Relaxed structures: amorphous Fe56B24Ti20

A learned potential made each cell by melting and quenching, and DFT then relaxed it at 0 K.

A cell of the glass, with its volume free (24 B, 56 Fe and 20 Ti atoms), relaxed in r2SCAN:
100
Lattice="10.358 0 0 0 10.358 0 0 0 10.358" pbc="T T T"
B 10.223 0.931 0.039
Fe 8.772 2.435 0.127
Fe 6.665 3.804 0.091
Fe 7.418 6.163 0.141
B 4.606 4.005 0.241
Fe 9.328 4.746 0.17
Fe 2.997 5.423 0.339
Fe 5.702 9.779 0.297
Fe 1.93 1.052 0.515
B 6.106 7.579 0.741
B 0.942 4.446 0.982
Fe 0.76 6.54 1.06
Fe 7.868 8.515 1.153
Ti 3.161 9.571 1.19
B 9.094 6.725 1.308
Ti 0.197 9.084 1.281
Fe 5.335 5.702 1.373
Fe 8.634 0.409 1.459
Fe 6.764 1.751 1.564
Ti 2.911 3.214 1.7
Fe 3.128 7.272 1.798
B 6.667 10.081 1.968
Ti 0.178 2.117 2.161
Fe 5.333 3.454 2.329
B 1.8 5.139 2.285
Fe 4.854 0.778 2.516
Ti 7.818 3.958 2.525
Fe 7.306 6.642 2.484
B 1.408 0.072 2.604
B 2.669 1.176 2.628
Fe 9.982 5.24 2.623
Ti 5.474 8.3 2.962
B 8.416 1.566 3.098
Fe 9.497 7.586 3.17
Ti 3.807 5.321 3.404
B 6.106 5.336 3.414
Fe 1.549 6.866 3.373
Fe 9.835 10.192 3.552
Fe 3.161 9.682 3.676
Fe 7.434 10.018 3.792
B 3.458 7.585 3.881
B 7.616 7.954 4.036
Fe 3.794 2.444 4.147
Fe 6.705 1.955 4.227
Fe 9.397 2.68 4.449
Ti 1.423 4.137 4.441
B 9.443 4.61 4.378
Ti 1.427 1.189 4.603
Fe 1.184 8.807 4.712
Fe 5.183 0.055 4.837
Fe 5.807 4.026 4.84
Fe 0.211 6.277 5.122
B 4.276 8.485 5.131
Ti 7.792 5.929 5.197
Fe 5.22 6.522 5.174
Fe 9.256 8.297 5.422
Fe 2.691 6.73 5.585
Fe 8.92 0.53 5.691
B 6.789 0.728 6
B 9.782 4.395 6.013
Ti 6.709 8.738 5.973
Fe 5.094 2.027 6.158
Fe 3.255 10.182 6.223
Ti 3.896 4.578 6.356
Fe 2.637 2.418 6.486
Fe 0.243 2.492 6.458
Ti 7.758 2.959 6.527
B 6.193 4.968 6.686
Fe 0.841 0.031 6.775
Fe 1.447 4.916 6.848
B 6.401 6.709 7.041
B 8.043 7.293 7.226
Fe 4.495 7.85 7.19
Fe 9.729 6.203 7.277
Ti 1.238 7.867 7.308
B 7.674 0.126 7.419
Fe 5.53 0.204 7.636
Fe 9.122 9.049 7.579
B 3.985 1.575 7.876
B 1.289 3.314 8.084
Fe 5.63 3.304 8.148
Fe 9.669 3.947 8.155
Fe 7.592 5.386 8.227
Fe 9.465 1.343 8.266
Fe 2.98 6.371 8.258
Fe 2.006 1.41 8.489
B 7.83 3.399 8.835
Ti 6.651 8.395 8.82
Ti 3.448 9.63 8.754
Ti 5.194 5.67 8.919
Fe 3.162 3.622 8.972
Fe 1.044 5.399 9.212
Fe 0.741 9.769 9.166
Ti 6.94 1.3 9.258
Ti 9.474 7.376 9.436
Fe 8.685 9.925 9.683
Fe 1.918 7.773 9.886
Fe 0.768 2.936 10.028
Ti 4.434 1.685 10.226
Fe 4.355 7.641 10.189

A cell of the glass, with its volume free (24 B, 56 Fe and 20 Ti atoms), relaxed in r2SCAN:
100
Lattice="10.387 0 0 0 10.387 0 0 0 10.387" pbc="T T T"
Fe 3.782 9.961 0.045
Fe 2.937 1.987 0.075
B 4.501 5.23 0.149
Fe 9.427 0.972 0.192
B 5.415 6.689 0.182
Fe 6.953 2.337 0.479
Fe 9.043 7.107 0.475
Ti 0.741 3.255 0.749
Ti 0.99 9.166 0.773
B 8.926 9.327 0.794
Fe 5.431 8.537 0.963
Fe 4.801 3.345 1.225
B 7.458 8.592 1.309
Fe 8.871 4.593 1.355
Fe 2.749 4.804 1.428
B 2.786 0.43 1.628
Fe 0.611 6.214 1.641
Fe 7.066 6.678 1.713
Fe 4.959 0.693 1.883
Fe 7.466 0.137 1.995
Fe 0.928 1.164 1.957
B 9.642 10.285 2.12
Ti 4.872 6.092 2.298
B 6.417 2.16 2.35
Ti 8.931 2.198 2.428
Fe 3.61 8.918 2.4
Fe 2.724 2.569 2.462
Fe 6.807 4.172 2.518
B 8.445 5.754 2.87
Fe 2.57 6.761 2.899
Ti 9.091 8.165 2.987
Ti 0.804 4.321 3.425
B 8.71 0.107 3.589
Fe 4.797 2.608 3.589
Ti 6.186 8.736 3.56
Fe 2.895 0.498 3.673
B 0.786 7.008 3.703
Fe 3.481 4.618 3.824
Fe 8.49 3.956 4.11
Fe 6.997 6.348 4.182
Ti 0.558 10.357 4.179
Ti 6.821 1.277 4.341
Fe 9.614 6.022 4.527
B 4.28 9.744 4.522
Ti 2.469 8.309 4.792
B 4.488 1.05 4.902
Ti 5.956 4.215 4.927
Fe 4.526 6.57 4.867
Ti 2.625 2.584 5.08
Fe 9.333 1.543 5.155
Fe 1.866 5.764 5.335
B 8.292 7.565 5.268
Fe 8.339 9.62 5.431
Fe 0.035 7.953 5.476
B 4.63 8.527 5.641
Fe 10.107 3.75 5.911
Fe 5.776 10.139 5.948
Fe 7.76 2.937 6.151
Fe 8.068 5.492 6.229
Fe 5.174 2.135 6.541
B 5.828 5.899 6.498
Fe 6.48 7.806 6.451
Ti 3.033 10.35 6.549
B 7.307 1.016 6.58
Fe 0.968 1.818 6.584
B 1.674 4.111 6.612
Ti 3.945 4.591 6.764
Fe 0.058 9.915 6.817
Fe 0.08 5.829 7.011
Fe 3.665 7.452 7.155
Fe 8.93 7.683 7.397
Fe 6.546 4.276 7.626
B 8.75 3.862 7.661
Fe 1.45 8.27 7.682
Fe 7.718 9.707 7.723
B 6.057 0.444 7.774
Fe 2.81 2.581 7.81
B 6.996 6.273 7.84
Ti 9.29 1.483 7.857
Fe 2.199 5.822 8.048
Fe 5.118 8.949 8.342
Fe 4.26 0.845 8.516
Fe 6.993 2.103 8.485
Ti 0.571 3.799 8.555
Fe 5.02 6.084 8.585
B 3.005 9.238 8.679
Fe 8.756 5.551 8.779
Fe 1.474 0.509 8.892
Fe 4.986 3.269 9.112
Fe 9.649 9.321 9.157
Fe 0.446 6.947 9.331
Fe 3.025 4.287 9.547
Ti 7.165 7.763 9.464
Fe 8.87 3.255 9.783
Ti 6.739 10.364 10.039
Ti 6.77 4.925 10.209
B 1.451 5.361 10.204
B 4.995 1.558 10.332
B 10.115 5.221 10.287
Ti 3.135 7.2 10.263

A cell of the glass, with its volume free (24 B, 56 Fe and 20 Ti atoms), relaxed in r2SCAN:
100
Lattice="10.3601 0 0 0 10.3601 0 0 0 10.3601" pbc="T T T"
B 3.937 6.94 0.027
Fe 0.941 4.039 0.117
Fe 7.679 7.1 0.124
Fe 1.977 6.573 0.199
Ti 6.487 1.112 0.403
B 7.622 4.931 0.368
Fe 3.922 1.644 0.631
Fe 3.358 4.691 0.668
Ti 3.134 9.195 0.816
Ti 8.572 9.365 0.819
Fe 1.45 1.57 0.892
Fe 5.824 8.465 0.938
Ti 5.583 5.73 1.104
Fe 9.929 7.044 1.148
Ti 9.336 1.94 1.172
Fe 9.493 4.705 1.382
B 4.779 3.393 1.635
Fe 0.643 9.819 1.712
B 1.453 7.861 1.751
B 0.678 3.37 2.15
Ti 7.053 3.504 2.183
Fe 3.645 7.078 2.194
Fe 2.744 2.995 2.276
Fe 7.797 6.059 2.347
B 6.772 10.079 2.285
Ti 1.565 5.543 2.518
B 7.321 1.312 2.655
Fe 5.221 1.536 2.724
B 5.532 7.399 2.81
Fe 4.774 9.463 2.764
Fe 2.643 0.646 2.87
B 9.773 5.989 3.061
Fe 8.828 10.247 3.064
Fe 0.408 1.596 3.182
Fe 4.171 4.615 3.219
Fe 10.069 8.091 3.236
Fe 7.324 8.235 3.207
B 8.704 1.989 3.385
Fe 2.305 8.652 3.599
Fe 9.481 3.913 3.715
B 0.408 9.957 3.897
B 7.619 4.692 4.035
Fe 6.024 5.889 4.147
Ti 1.437 3.422 4.523
Fe 8.609 6.386 4.648
Fe 3.923 0.064 4.743
Fe 3.254 6.409 4.723
Ti 6.549 10.181 4.665
Fe 0.856 6.738 4.816
Ti 4.002 2.495 4.851
Fe 4.996 8.098 4.872
Ti 7.104 2.57 4.961
Fe 9.481 1.087 5.096
Fe 1.615 0.651 5.212
B 4.608 4.832 5.225
B 7.069 7.669 5.237
B 0.91 8.916 5.248
Ti 9.033 8.86 5.499
Fe 7.671 4.58 6.093
Fe 2.735 8.557 6.168
Fe 3.007 4.603 6.444
Ti 0.077 5.131 6.436
B 4.696 9.664 6.411
Fe 5.531 1.19 6.634
B 2.12 6.469 6.614
Ti 5.768 6.309 6.705
Fe 5.482 3.78 6.779
Fe 7.958 0.458 6.89
Ti 9.348 2.575 6.886
Fe 8.385 6.722 6.915
Fe 3.119 0.77 7.032
Fe 1.578 2.713 7.044
Fe 6.605 8.769 6.989
Fe 0.51 7.676 7.127
B 3.714 2.802 7.239
B 4.566 8.171 7.191
Ti 0.438 10.339 7.396
B 8.721 4.524 7.842
Fe 7.16 2.713 8.02
Fe 8.997 8.686 8.291
B 6.554 0.77 8.437
B 0.036 4.007 8.405
Fe 1.672 5.45 8.432
B 7.352 7.346 8.499
Fe 2.96 7.588 8.48
Fe 4.831 1.961 8.745
Fe 6.962 5.259 8.732
Ti 4.205 5.072 8.798
Ti 4.648 9.847 8.789
Fe 5.398 7.387 9.038
Fe 0.32 2.056 9.135
Fe 2.234 0.47 9.243
Fe 8.611 0.828 9.15
Fe 2.702 2.936 9.16
Ti 9.63 6.045 9.26
Fe 7.026 9.31 9.264
Fe 8.679 3.481 9.707
Ti 0.796 8.465 9.691
B 0.063 0.263 10.123
Fe 5.771 3.605 10.114

A cell of the glass, with its volume free (24 B, 56 Fe and 20 Ti atoms), relaxed in r2SCAN:
100
Lattice="10.3557 0 0 0 10.3557 0 0 0 10.3557" pbc="T T T"
B 2.639 5.228 0.242
Ti 4.079 3.268 0.333
Ti 8.726 3.643 0.425
B 8.762 1.398 0.468
Fe 0.593 5.796 0.723
Ti 6.393 9.222 0.666
Ti 8.35 6.66 0.779
Ti 1.236 3.348 0.852
Fe 0.32 8.35 0.911
Fe 2.552 1.1 0.974
Ti 4.925 5.993 1.048
B 4.09 9.878 1.02
Fe 2.691 7.125 1.139
B 6.263 3.003 1.419
B 4.461 8.239 1.574
Fe 8.951 9.846 1.559
B 0.941 10.224 1.711
Fe 4.787 1.392 1.828
Fe 7.398 1.309 1.884
Fe 10.208 1.643 2.16
B 2.977 2.667 2.346
Fe 2.58 4.844 2.303
Fe 2.569 9.106 2.315
Fe 6.442 7.476 2.484
Fe 4.835 3.888 2.621
Ti 7.346 4.732 2.571
Fe 9.93 4.754 2.612
Ti 1.095 7.1 3.102
B 5.512 5.645 3.346
Ti 5.113 9.63 3.255
B 8.798 0.828 3.368
Fe 10.35 9.6 3.515
Ti 2.119 0.816 3.612
Ti 3.883 7.123 3.591
Fe 7.566 9.516 3.615
Fe 1.111 3.162 3.726
Ti 8.734 7.205 3.721
Fe 8.82 2.909 3.827
Ti 6.505 1.727 3.986
B 10.351 1.426 4.387
Ti 3.735 2.874 4.51
Fe 2.653 5.223 4.585
Fe 6.204 4.081 4.716
Fe 6.36 6.753 4.849
Fe 2.604 8.848 4.797
B 4.641 5.279 4.866
Fe 0.308 5.387 4.858
Fe 8.288 4.894 5.065
B 9.056 9.132 5.082
Fe 4.244 0.399 5.178
B 2.007 6.952 5.31
Fe 8.589 0.896 5.383
B 4.764 8.548 5.365
B 7.662 8.239 5.474
B 1.762 3.847 5.605
Fe 0.139 7.745 5.695
B 7.638 2.943 5.832
Fe 6.382 10.021 5.894
Fe 0.496 10.097 5.877
Fe 1.589 1.897 6.088
Fe 5.741 2.3 6.231
Ti 9.922 3.313 6.18
Fe 3.959 6.788 6.194
B 2.524 10.311 6.234
Fe 3.754 4.157 6.622
Ti 8.635 6.449 6.883
Ti 6.089 5.09 7.038
Fe 6.188 7.842 6.99
Fe 3.663 1.548 7.116
Ti 1.552 5.53 7.136
Fe 2.095 8.236 7.14
Fe 8.501 9.29 7.103
Fe 4.194 9.355 7.337
Fe 7.563 1.357 7.48
B 5.491 0.857 7.731
Fe 9.932 1.025 7.658
Fe 1.898 0.301 8.149
Fe 8.02 3.656 8.058
B 3.866 7.299 8.097
Fe 5.077 3.013 8.385
Fe 0.159 8.85 8.461
Fe 0.134 3.237 8.644
Fe 6.372 9.58 8.577
Fe 2.471 2.845 8.708
Fe 3.882 5.322 8.838
Fe 9.851 5.512 8.87
B 7.779 5.545 9.015
Fe 8.271 7.785 9.028
Fe 6.04 6.765 9.119
B 8.816 1.944 9.185
B 1.564 4.754 9.321
Fe 1.86 6.927 9.265
Fe 8.499 10.156 9.449
Fe 4.199 0.594 9.496
B 10.176 7.239 9.73
Fe 4.298 8.276 9.771
Ti 6.565 1.703 9.872
Ti 0.383 0.819 10.035
Fe 6.36 4.438 10.026
Fe 2.214 9.359 10.176
